Relaxed surfaces of MgZr3O (Cmcm)

Miller indices refer to the conventional cell with roughly a = 3.3 Å, b = 11.8 Å, c = 9.5 Å. A slab's termination, or an adsorbate's site, needn't be the most stable one. Unless it was free, the lattice is the bulk crystal's, which may come from another functional.

A (021) slab (6 Mg, 6 O and 18 Zr atoms), relaxed in r2SCAN with the first 10 atoms held:
30
Lattice="3.3218 0 0 1.6609 11.1307 0 0 0 29.0057" pbc="T T F"
O 1.661 3.132 12.505
Zr 1.661 0.982 13.515
Mg 3.322 6.685 13.736
Zr 3.322 3.713 13.876
Zr 1.661 9.285 13.886
O 3.322 10.264 15.008
Zr 3.322 0.112 16.13
Zr 1.661 5.683 16.14
Mg 1.661 2.712 16.28
Zr 3.322 8.415 16.5
O 1.661 10.839 7.884
Mg 1.661 3.588 8.598
Zr 1.661 8.876 8.61
Zr 1.661 0.503 8.834
Zr 3.322 6.215 8.938
O 1.661 7.144 10.095
Zr 3.322 2.581 11.07
Zr 3.322 8.15 11.186
Mg 1.661 10.738 11.306
Zr 1.661 5.308 11.502
O 3.322 6.253 17.552
Zr 3.322 4.083 18.518
Mg 1.661 9.799 18.712
Zr 1.661 1.237 18.816
Zr 1.661 6.827 18.955
O 3.322 2.213 19.921
Zr 1.661 3.12 21.05
Zr 3.322 8.886 21.042
Zr 3.322 0.361 21.391
Mg 3.322 5.755 21.465
